Relaxed structures from a DFT study of these cases:
- an In vacancy with added H near the interface of amorphous Al2O3 on amorphous In3GaZn2O8
- an In vacancy near the interface of amorphous Al2O3 on amorphous In3GaZn2O8

They can include metastable forms and reference structures, such as a clean host or a free molecule. Learned potentials proposed many of the starting structures, and made any amorphous part.

A periodic cell (Al52Ga10HIn29O158Zn20, net moment 2 μB), relaxed in r2SCAN:
270
Lattice="11 0 0 0 11 0 0 0 26.1985" pbc="T T T"
O 7.537 9.475 0.243
O 0.331 10.063 0.213
In 8.239 3.521 0.406
In 2.555 3.753 0.648
O 5.543 7.163 0.624
Zn 6.934 0.232 0.833
Zn 3.59 0.345 0.78
O 9.212 5.191 1.027
Ga 5.731 5.274 1.057
In 3.467 7.462 1.111
In 9.384 9.099 1.095
O 5.972 3.192 1.155
O 1.31 7.725 1.164
O 3.852 5.224 1.419
In 0.084 6.021 1.438
Zn 0.047 2.442 1.631
O 9.18 2.253 1.731
O 3.262 9.68 1.749
O 3.283 2.043 1.916
Zn 1.327 9.709 1.969
O 1.029 4.005 2.281
O 5.839 0.12 2.442
O 9.424 7.499 2.438
O 0.859 0.807 2.559
O 8.834 10.525 2.575
Zn 8.442 5.735 2.736
In 5.329 2.13 2.807
O 6.509 5.639 2.773
O 3.917 7.27 3.174
Zn 4.121 5.197 3.425
Ga 10.318 0.113 3.484
Ga 2.333 1.554 3.483
Zn 8.856 2.738 3.557
O 0.542 6.523 3.641
O 0.226 9.455 3.641
In 4.262 9.467 3.592
O 7.152 1.97 3.966
O 9.424 4.516 4.039
O 4.708 3.537 4.205
Ga 10.16 7.748 4.157
O 6.135 8.924 4.211
In 7.244 10.704 4.178
O 3.533 0.384 4.298
In 0.633 4.447 4.343
Zn 2.286 7.136 4.29
O 10.027 1.493 4.613
In 6.395 6.893 4.608
O 2.65 5.309 4.831
O 1.76 2.597 4.89
O 8.512 7.14 5.051
O 2.923 8.718 5.234
Zn 1.152 9.5 5.391
O 8.79 10.152 5.623
In 6.304 2.892 5.652
O 6.817 5.011 5.725
O 10.815 8.126 5.927
O 6.3 0.489 6.005
Zn 4.278 0.525 6.089
In 8.935 5.019 6.087
In 3.141 3.945 6.223
O 0.094 4.863 6.338
O 5.17 6.982 6.334
In 9.153 1.046 6.483
Zn 1.209 1.594 6.528
O 4.498 2.415 6.626
O 8.15 2.964 6.743
In 8.824 8.425 6.925
O 1.267 10.663 6.874
Zn 0.359 6.6 7.097
In 3.839 8.275 7.148
Zn 5.848 5.514 7.388
O 10.646 1.887 7.558
O 4.271 10.302 7.648
O 2.112 2.891 7.728
O 9.351 6.453 7.678
O 1.754 7.786 7.921
In 6.402 10.751 8.031
O 4.165 4.781 8.155
O 7.163 8.747 8.187
Ga 0.951 9.513 8.247
O 8.33 0.564 8.373
In 4.01 2.645 8.722
O 10.184 9.215 8.8
O 5.936 1.746 8.897
In 7.776 2.793 8.856
O 6.847 4.809 8.933
In 0.372 3.063 9.065
Zn 8.605 5.641 9.284
O 4.196 8.044 9.302
O 9.459 3.879 9.684
Zn 2.387 7.482 9.861
O 1.771 9.729 9.897
In 3.892 10.175 9.925
O 3.202 1.177 9.99
In 9.286 0.076 10.128
In 4.879 5.286 10.203
In 6.563 8.265 10.212
O 5.988 10.315 10.195
Ga 10.217 8.09 10.338
O 10.799 1.429 10.431
O 1.815 3.752 10.382
O 8.615 7.206 10.461
O 0.634 6.971 10.592
Zn 1.445 0.517 10.681
O 4.664 3.28 10.751
Zn 5.968 1.625 10.902
O 7.963 1.661 10.859
O 3.188 6.259 11.103
O 6.136 6.52 11.208
Ga 3.003 2.759 11.508
O 9.92 9.558 11.514
In 9.31 2.9 11.807
In 1.404 5.318 11.822
O 3.833 9.776 12.043
Zn 7.884 6.296 12.109
O 2.101 1.352 12.325
O 10.866 4.008 12.44
O 6.65 8.832 12.455
O 8.039 4.467 12.626
O 5.365 1.246 12.692
O 2.925 4.122 12.813
Zn 5.535 10.348 12.751
H 3.892 7.123 13.189
O 10.038 1.4 13.321
Ga 9.947 8.991 13.278
O 8.689 7.587 13.449
Ga 0.857 1.426 13.624
In 2.522 9.444 13.552
O 0.65 8.371 13.697
O 3.476 7.55 13.948
O 0.92 5.658 14.014
Ga 5.907 2.062 14.204
O 5.711 3.904 14.247
Al 10.98 4.207 14.169
Al 7.566 4.184 14.291
Zn 3.891 4.5 14.329
O 7.709 2.393 14.52
In 7.118 8.471 14.542
O 1.345 10.908 14.532
O 0.968 2.874 14.75
O 6.266 10.37 14.652
O 9.409 9.913 14.807
Al 0.758 7.093 14.926
O 9.484 4.454 15.101
In 9.166 1.064 15.218
O 7.316 5.689 15.347
O 3.069 9.333 15.657
O 10.211 7.244 15.828
Al 3.669 7.617 15.838
O 5.244 1.552 15.911
O 4.067 5.758 15.869
O 5.637 7.662 15.906
Al 8.988 5.956 15.981
O 1.946 6.879 16.179
Al 1.842 10.489 16.219
Al 6.125 0.033 16.261
O 3.022 3.518 16.279
Al 9.766 8.95 16.289
Al 5.789 5.83 16.367
Al 1.254 2.625 16.518
O 8.084 8.441 16.599
O 10.413 2.036 16.7
Al 2.381 5.184 16.669
O 7.811 0.366 16.763
O 2.083 1.108 16.846
Al 4.546 2.852 16.943
O 0.296 9.702 16.907
O 0.654 4.317 17.021
O 5.744 4.166 17.207
Al 9.788 3.58 17.35
O 5.494 9.825 17.38
Al 6.545 8.264 17.474
O 8.893 5.163 17.561
O 8.048 2.871 17.797
O 3.865 7.734 17.845
O 6.612 6.406 17.948
Al 7.265 4.435 18.111
O 2.601 10.233 18.191
Al 7.908 1.212 18.315
Al 4.094 9.385 18.345
O 4.211 2.021 18.44
O 2.549 5.302 18.426
Al 0.836 9.616 18.646
Al 2.547 1.112 18.686
O 1.436 2.569 18.751
Al 2.708 6.958 18.936
Al 1.101 4.373 19.058
O 1.325 7.998 19.142
O 6.465 0.607 19.157
O 10.205 3.494 19.158
O 6.819 8.553 19.233
O 9.323 0.876 19.337
O 10.148 9.099 19.255
O 0.038 5.76 19.438
O 0.796 0.209 19.526
Al 10.883 1.848 19.494
Al 7.198 6.818 19.679
O 7.482 4.745 19.862
Al 9.426 5.043 19.928
Al 10.655 7.445 19.895
Al 5.068 1.557 19.959
O 8.912 6.816 20.016
O 4.52 9.369 20.135
Al 6.367 10.006 20.281
Al 9.461 10.354 20.25
O 3.338 0.889 20.386
O 3.414 6.792 20.542
O 1.826 4.312 20.881
O 5.915 6.41 20.86
O 5.894 2.85 20.963
O 7.956 10.225 21.067
O 0.432 1.909 21.239
Al 6.114 4.654 21.314
Al 4.806 7.78 21.299
Al 0.943 0.197 21.438
O 5.551 0.382 21.379
O 2.064 9.831 21.538
Al 3.779 10.499 21.477
O 9.812 4.647 21.619
Al 2.918 5.504 21.631
O 0.129 7.446 21.612
O 10.4 10.412 21.721
O 6.147 8.802 21.967
Al 1.347 3.103 22.075
O 4.339 4.588 22.203
Al 6.482 1.695 22.302
Al 1.676 8.163 22.387
Al 0.079 5.769 22.514
O 3.599 8.272 22.586
O 8.145 2.293 22.689
Al 7.532 9.588 22.657
O 7.156 4.861 22.826
O 1.858 6.305 22.793
O 2.736 2.418 22.998
Al 8.793 4.094 22.965
O 0.607 4.046 23.323
O 3.957 10.92 23.292
O 0.988 0.421 23.422
Al 10.433 10.015 23.424
Al 4.114 3.409 23.513
O 8.956 8.913 23.471
O 7 0.091 23.57
O 5.559 2.395 23.687
O 9.791 5.901 23.762
Al 2.62 0.862 23.875
O 0.715 8.807 23.861
O 4.965 6.428 24.088
Al 6.517 5.76 24.237
Al 4.101 7.897 24.218
Al 8.511 1.503 24.265
Al 9.211 7.39 24.42
Al 5.381 10.798 24.356
O 9.808 0.327 24.568
O 9.312 3.365 24.6
O 7.513 7.119 24.839
O 5.342 9.092 24.82
Al 0.045 3.847 24.961
O 3.978 3.39 25.297
Al 0.503 0.605 25.373
O 2.775 8.038 25.354
O 2.322 0.616 25.554
Al 5.657 2.582 25.598
O 6.565 4.606 25.581
Al 0.979 8.403 25.63
O 7.434 1.784 25.662
O 5.158 0.761 25.835
O 10.221 7.769 25.809
Al 6.51 8.211 25.83
O 0.427 2.33 25.866
O 0.987 4.951 25.969

A periodic cell (Al52Ga10HIn29O158Zn20, charge +1, net moment 3 μB), relaxed in r2SCAN:
270
Lattice="11 0 0 0 11 0 0 0 26.1985" pbc="T T T"
O 0.323 10.063 0.212
O 7.528 9.469 0.252
In 8.258 3.511 0.378
In 2.546 3.761 0.64
O 5.563 7.152 0.647
Zn 6.907 0.219 0.836
Zn 3.575 0.343 0.767
O 9.189 5.192 1.042
Ga 5.731 5.26 1.054
In 3.478 7.466 1.102
In 9.381 9.108 1.089
O 5.96 3.192 1.171
O 1.318 7.728 1.167
O 3.85 5.227 1.417
In 0.06 6.043 1.409
Zn 0.045 2.442 1.609
O 9.18 2.245 1.723
O 3.261 9.69 1.755
O 3.289 2.042 1.922
Zn 1.323 9.696 1.959
O 1.019 3.998 2.277
O 9.397 7.512 2.447
O 5.839 0.098 2.475
O 0.852 0.798 2.541
O 8.827 10.52 2.59
Zn 8.421 5.743 2.736
In 5.32 2.122 2.816
O 6.478 5.626 2.814
O 3.929 7.292 3.171
Zn 4.149 5.223 3.402
Ga 10.319 0.114 3.475
Ga 2.322 1.522 3.457
Zn 8.862 2.74 3.539
O 0.533 6.538 3.627
O 0.229 9.458 3.643
In 4.273 9.478 3.586
O 7.15 1.981 3.952
O 9.397 4.521 4.044
O 4.706 3.544 4.241
Ga 10.156 7.758 4.153
In 7.258 10.7 4.185
O 3.543 0.396 4.309
In 0.612 4.469 4.315
Zn 2.285 7.146 4.266
O 6.113 8.935 4.314
O 10.034 1.497 4.606
In 6.397 6.897 4.622
O 2.645 5.31 4.78
O 1.75 2.569 4.869
O 8.507 7.139 5.069
O 2.931 8.713 5.245
Zn 1.162 9.501 5.387
O 8.803 10.156 5.634
In 6.357 2.865 5.667
O 6.816 5.019 5.798
O 10.821 8.13 5.925
O 6.328 0.513 6.012
In 3.186 3.82 6.007
Zn 4.31 0.513 6.088
In 8.956 5.028 6.095
O 0.1 4.874 6.315
O 5.121 6.906 6.347
In 9.207 1.043 6.484
Zn 1.245 1.61 6.554
O 4.549 2.419 6.657
O 8.197 2.959 6.739
In 8.839 8.431 6.931
O 1.242 10.682 6.868
Zn 0.388 6.603 7.082
In 3.832 8.269 7.161
Zn 5.835 5.504 7.416
O 10.688 1.945 7.557
O 4.289 10.297 7.637
O 2.156 2.987 7.679
O 9.379 6.462 7.681
O 1.762 7.797 7.927
In 6.426 10.757 8.03
O 7.155 8.74 8.169
Ga 0.952 9.519 8.242
O 4.23 4.853 8.277
O 8.365 0.575 8.367
In 4.025 2.684 8.724
O 10.186 9.231 8.797
O 5.951 1.762 8.901
In 7.809 2.77 8.851
O 6.877 4.803 8.864
In 0.396 3.11 9.079
Zn 8.634 5.652 9.273
O 4.205 8.063 9.316
O 9.456 3.899 9.678
O 3.183 1.198 9.945
Zn 2.385 7.532 9.897
O 1.779 9.738 9.89
In 3.903 10.204 9.915
In 9.305 0.086 10.139
In 6.549 8.272 10.204
O 6.004 10.33 10.18
In 4.8 5.302 10.33
Ga 10.215 8.105 10.335
O 10.813 1.456 10.41
O 1.85 3.803 10.367
O 8.615 7.216 10.443
O 0.627 6.98 10.58
Zn 1.447 0.523 10.672
O 7.979 1.664 10.849
O 4.663 3.273 10.765
Zn 5.984 1.604 10.904
O 3.166 6.334 11.196
O 6.19 6.487 11.155
Ga 2.998 2.77 11.513
O 9.926 9.569 11.512
In 9.302 2.897 11.834
In 1.389 5.348 11.84
O 3.823 9.803 12.029
Zn 7.921 6.3 12.104
O 2.095 1.369 12.31
O 10.874 4.006 12.426
O 6.595 8.804 12.454
O 8.025 4.467 12.601
O 5.37 1.24 12.687
O 2.937 4.144 12.81
Zn 5.515 10.342 12.778
H 3.805 7.071 13.188
O 10.04 1.394 13.311
Ga 9.948 9.008 13.282
O 8.676 7.612 13.422
Ga 0.858 1.424 13.623
In 2.524 9.44 13.552
O 0.647 8.37 13.684
O 0.916 5.666 14.006
O 3.485 7.567 13.952
Ga 5.91 2.066 14.198
O 5.707 3.905 14.229
Al 10.977 4.212 14.161
Al 7.566 4.195 14.278
Zn 3.873 4.459 14.373
O 7.714 2.399 14.493
In 7.101 8.451 14.545
O 1.351 10.91 14.523
O 6.268 10.362 14.647
O 0.969 2.88 14.737
O 9.413 9.923 14.808
Al 0.752 7.101 14.925
O 9.466 4.474 15.048
In 9.157 1.066 15.217
O 7.306 5.705 15.329
O 3.067 9.335 15.654
O 10.198 7.249 15.811
Al 3.661 7.616 15.844
O 5.244 1.551 15.9
O 4.059 5.761 15.874
O 5.628 7.663 15.913
Al 8.982 5.953 15.967
O 1.936 6.879 16.18
Al 1.842 10.489 16.219
Al 6.12 0.029 16.257
O 3.027 3.521 16.26
Al 9.758 8.953 16.291
Al 5.784 5.832 16.367
Al 1.243 2.625 16.512
O 8.075 8.447 16.592
O 10.405 2.045 16.684
Al 2.371 5.185 16.674
O 7.804 0.369 16.759
O 2.076 1.112 16.838
Al 4.548 2.849 16.939
O 0.294 9.7 16.902
O 0.65 4.315 17.013
O 5.747 4.163 17.194
Al 9.782 3.569 17.376
O 5.49 9.825 17.38
O 8.889 5.15 17.538
Al 6.542 8.264 17.477
O 8.044 2.865 17.809
O 3.859 7.735 17.846
O 6.614 6.402 17.946
Al 7.263 4.434 18.11
O 2.596 10.234 18.182
Al 7.903 1.204 18.32
Al 4.09 9.386 18.346
O 4.206 2.019 18.433
O 2.546 5.298 18.427
Al 0.832 9.611 18.642
Al 2.542 1.109 18.683
O 1.428 2.565 18.749
Al 2.707 6.955 18.938
Al 1.105 4.368 19.07
O 1.322 7.994 19.142
O 6.461 0.602 19.162
O 10.201 3.488 19.171
O 6.818 8.55 19.235
O 10.144 9.092 19.249
O 9.322 0.867 19.335
O 0.035 5.751 19.445
O 0.795 0.203 19.526
Al 10.881 1.84 19.503
Al 7.199 6.815 19.68
O 7.482 4.744 19.861
Al 9.424 5.039 19.948
Al 10.655 7.44 19.897
Al 5.062 1.554 19.954
O 8.912 6.812 20.02
O 4.519 9.368 20.137
Al 9.458 10.344 20.249
Al 6.366 10.003 20.286
O 3.34 0.884 20.381
O 3.415 6.787 20.541
O 1.833 4.303 20.879
O 5.915 6.409 20.863
O 5.883 2.853 20.957
O 7.955 10.219 21.072
O 0.433 1.9 21.243
Al 6.109 4.655 21.314
Al 4.805 7.778 21.296
Al 0.939 0.187 21.435
O 5.55 0.382 21.387
O 2.067 9.829 21.546
Al 3.78 10.498 21.478
O 9.804 4.64 21.636
Al 2.92 5.5 21.633
O 0.131 7.44 21.613
O 10.399 10.399 21.719
O 6.143 8.801 21.972
Al 1.354 3.093 22.073
O 4.34 4.587 22.213
Al 6.464 1.705 22.291
Al 1.677 8.154 22.388
Al 0.083 5.763 22.523
O 3.6 8.261 22.587
O 8.133 2.271 22.69
Al 7.535 9.574 22.66
O 7.154 4.846 22.828
O 1.861 6.3 22.795
O 2.74 2.404 22.996
Al 8.778 4.052 22.96
O 0.621 4.041 23.319
O 3.958 10.91 23.299
O 0.978 0.411 23.428
Al 10.434 10.003 23.422
Al 4.109 3.403 23.516
O 8.957 8.901 23.477
O 7.014 0.077 23.592
O 5.555 2.385 23.693
O 9.827 5.901 23.79
Al 2.615 0.85 23.873
O 0.714 8.796 23.865
O 4.971 6.422 24.116
Al 6.522 5.747 24.24
Al 4.104 7.891 24.216
Al 8.458 1.431 24.253
Al 9.221 7.381 24.429
Al 5.381 10.789 24.362
O 9.796 0.309 24.569
O 9.305 3.369 24.597
O 7.523 7.103 24.846
O 5.344 9.084 24.828
Al 0.035 3.857 24.946
O 3.974 3.384 25.303
Al 0.491 0.607 25.361
O 2.78 8.04 25.357
O 2.312 0.616 25.553
Al 5.654 2.583 25.605
O 6.562 4.587 25.584
Al 0.982 8.404 25.629
O 7.424 1.774 25.671
O 5.157 0.752 25.847
O 10.225 7.758 25.831
Al 6.514 8.196 25.829
O 0.423 2.336 25.854
O 0.975 4.955 25.97

A periodic cell (Al52Ga10HIn29O158Zn20, net moment 2 μB), relaxed in r2SCAN:
270
Lattice="11 0 0 0 11 0 0 0 26.1985" pbc="T T T"
O 0.359 10.125 0.206
In 8.297 3.507 0.317
O 7.524 9.454 0.259
In 2.532 3.762 0.617
O 5.57 7.117 0.623
Zn 3.555 0.378 0.779
Zn 6.889 0.203 0.853
O 9.237 5.192 1.004
Ga 5.731 5.228 1.064
In 3.491 7.462 1.11
In 9.386 9.15 1.121
O 5.948 3.176 1.163
O 1.339 7.77 1.186
O 3.847 5.218 1.423
In 0.093 6.069 1.429
Zn 0.033 2.485 1.587
O 9.166 2.268 1.715
O 3.27 9.709 1.742
O 3.28 2.068 1.924
Zn 1.331 9.748 1.963
O 1.025 4.019 2.28
O 9.404 7.518 2.442
O 5.827 0.118 2.479
O 0.846 0.845 2.554
O 8.821 10.563 2.585
Zn 8.443 5.736 2.694
In 5.31 2.139 2.825
O 6.511 5.622 2.785
O 3.945 7.291 3.172
Zn 4.108 5.207 3.415
Ga 10.314 0.152 3.487
Ga 2.317 1.578 3.475
Zn 8.843 2.769 3.528
O 0.548 6.553 3.628
O 0.216 9.488 3.629
In 4.276 9.503 3.577
O 7.144 1.996 3.962
O 9.413 4.54 4.03
Ga 10.159 7.764 4.144
O 4.698 3.557 4.239
In 7.248 10.723 4.189
O 3.537 0.422 4.294
In 0.626 4.473 4.323
Zn 2.299 7.161 4.275
O 6.129 8.947 4.256
O 10.019 1.538 4.61
In 6.393 6.906 4.585
O 2.642 5.33 4.817
O 1.759 2.616 4.892
O 8.508 7.161 5.053
O 2.928 8.751 5.217
Zn 1.153 9.523 5.374
O 8.811 10.189 5.611
In 6.317 2.899 5.659
O 6.822 5.033 5.744
O 10.821 8.145 5.908
O 6.316 0.525 6.011
Zn 4.284 0.533 6.082
In 8.948 5.049 6.076
In 3.161 3.923 6.161
O 0.095 4.892 6.316
O 5.12 6.953 6.298
In 9.159 1.078 6.48
Zn 1.206 1.624 6.532
O 4.515 2.418 6.645
O 8.148 2.992 6.764
In 8.843 8.449 6.89
O 1.241 10.696 6.855
Zn 0.383 6.622 7.08
In 3.841 8.297 7.135
Zn 5.832 5.528 7.361
O 10.646 1.948 7.551
O 4.279 10.321 7.643
O 2.119 2.925 7.716
O 9.368 6.48 7.669
O 1.766 7.819 7.895
In 6.408 10.781 8.03
O 4.176 4.793 8.132
O 7.121 8.751 8.055
Ga 0.954 9.543 8.235
O 8.339 0.586 8.371
In 4.001 2.639 8.723
O 10.179 9.255 8.784
O 5.938 1.755 8.935
In 7.774 2.806 8.87
O 6.823 4.875 8.914
In 0.381 3.073 9.091
Zn 8.631 5.662 9.261
O 4.258 8.048 9.281
O 9.447 3.902 9.679
Zn 2.368 7.545 9.864
O 1.785 9.733 9.877
In 3.916 10.18 9.939
O 3.219 1.172 9.982
In 6.485 8.21 10.012
In 9.305 0.109 10.129
In 4.796 5.317 10.173
O 6.037 10.256 10.207
Ga 10.189 8.144 10.331
O 10.843 1.424 10.421
O 1.818 3.831 10.36
O 8.57 7.273 10.392
O 0.585 7.014 10.592
O 4.643 3.317 10.738
Zn 1.503 0.512 10.751
Zn 5.962 1.632 10.934
O 7.966 1.686 10.855
O 3.16 6.273 11.092
O 6.172 6.505 11.127
Ga 2.986 2.869 11.523
O 9.913 9.596 11.521
In 9.294 2.927 11.823
In 1.336 5.398 11.809
Zn 7.94 6.372 12.074
O 3.643 9.921 12.053
O 2.068 1.512 12.329
O 10.885 4.003 12.414
O 8.038 4.537 12.545
O 5.324 1.315 12.703
O 5.949 8.522 12.688
O 2.987 4.316 12.774
H 5.132 7.987 12.778
Zn 5.297 10.406 12.937
O 10.008 1.444 13.334
Ga 9.928 9.031 13.299
O 8.611 7.698 13.383
In 2.524 9.16 13.558
Ga 0.847 1.397 13.652
O 0.593 8.29 13.71
Zn 4.093 5.42 13.887
O 0.905 5.641 14.017
O 3.64 7.357 13.994
O 5.667 4.156 14.109
Ga 5.769 2.304 14.158
Al 10.973 4.186 14.152
Al 7.556 4.293 14.223
O 1.351 10.827 14.432
O 7.606 2.504 14.48
In 7.054 8.415 14.569
O 6.297 10.37 14.623
O 0.939 2.858 14.77
O 9.423 9.966 14.818
O 9.44 4.506 14.98
Al 0.701 7.043 14.974
In 9.063 1.136 15.199
O 7.306 5.754 15.348
O 3.041 9.297 15.652
O 5.184 1.61 15.829
O 10.153 7.244 15.845
Al 3.653 7.584 15.861
O 4.058 5.731 15.969
Al 8.982 5.917 15.982
O 5.619 7.656 15.971
Al 1.786 10.463 16.137
Al 6.071 0.081 16.206
O 1.911 6.842 16.202
Al 9.733 8.968 16.284
O 2.923 3.466 16.425
Al 5.778 5.815 16.405
Al 1.224 2.619 16.55
O 8.05 8.513 16.612
O 7.737 0.426 16.742
O 10.344 2.033 16.7
Al 2.412 5.152 16.672
O 1.996 1.052 16.832
Al 4.492 2.861 16.934
O 0.283 9.671 16.899
O 0.567 4.292 17.084
O 5.746 4.135 17.209
Al 9.773 3.542 17.45
O 5.466 9.868 17.361
O 8.868 5.114 17.543
Al 6.525 8.29 17.482
O 8.029 2.848 17.882
O 3.85 7.748 17.866
O 6.619 6.387 17.974
Al 7.252 4.415 18.137
O 2.585 10.219 18.226
Al 7.882 1.182 18.335
O 4.203 1.947 18.407
O 2.512 5.302 18.44
Al 4.088 9.399 18.352
Al 0.825 9.595 18.638
Al 2.519 1.074 18.666
O 1.399 2.529 18.761
Al 2.692 6.956 18.932
Al 1.079 4.358 19.055
O 6.46 0.569 19.204
O 10.174 3.467 19.248
O 1.3 7.977 19.153
O 6.801 8.553 19.239
O 10.133 9.074 19.264
O 9.304 0.841 19.351
Al 10.866 1.816 19.529
O 0.008 5.728 19.501
O 0.766 0.175 19.553
Al 7.191 6.818 19.683
Al 5.038 1.52 19.939
O 7.478 4.726 19.893
Al 10.647 7.429 19.919
Al 9.406 5.03 20.017
O 8.895 6.807 20.057
O 4.52 9.365 20.153
Al 6.365 9.988 20.313
Al 9.459 10.324 20.269
O 3.328 0.868 20.391
O 3.417 6.785 20.531
O 5.859 2.84 20.93
O 1.838 4.28 20.865
O 5.909 6.401 20.864
O 7.957 10.19 21.101
O 0.423 1.886 21.269
Al 6.09 4.65 21.3
Al 4.797 7.769 21.292
Al 0.933 0.173 21.446
O 5.534 0.363 21.419
Al 3.765 10.48 21.495
Al 2.923 5.483 21.602
O 0.133 7.429 21.636
O 2.058 9.817 21.565
O 9.748 4.666 21.73
O 10.396 10.387 21.745
O 6.149 8.769 21.976
Al 1.371 3.08 22.069
O 4.34 4.571 22.192
Al 6.406 1.713 22.257
Al 1.686 8.144 22.401
Al 0.126 5.76 22.556
O 3.613 8.266 22.591
O 8.1 2.153 22.695
Al 7.553 9.501 22.671
O 7.136 4.783 22.818
O 1.906 6.302 22.779
Al 8.699 3.884 22.915
O 2.76 2.385 22.975
O 0.676 4.053 23.305
O 3.939 10.888 23.328
Al 10.46 9.989 23.447
O 0.974 0.408 23.455
Al 4.108 3.402 23.511
O 8.988 8.864 23.49
O 7.015 10.975 23.648
O 5.552 2.369 23.684
Al 2.611 0.86 23.888
O 0.739 8.79 23.883
O 10.104 5.96 23.979
O 5 6.397 24.085
Al 8.33 1.219 24.239
Al 6.545 5.713 24.236
Al 4.112 7.852 24.216
Al 5.359 10.739 24.386
Al 9.285 7.378 24.485
O 9.78 0.284 24.577
O 9.275 3.497 24.561
O 7.566 7.065 24.837
O 5.352 9.037 24.833
Al 10.978 4.061 24.907
O 3.982 3.392 25.291
Al 0.468 0.694 25.362
O 2.797 8.03 25.362
O 2.296 0.742 25.576
Al 5.651 2.577 25.608
O 6.565 4.558 25.578
O 7.419 1.75 25.662
Al 1.003 8.439 25.654
O 5.148 0.738 25.844
O 0.35 2.44 25.818
Al 6.539 8.161 25.826
O 10.234 7.838 25.89
O 1.027 5.024 25.98
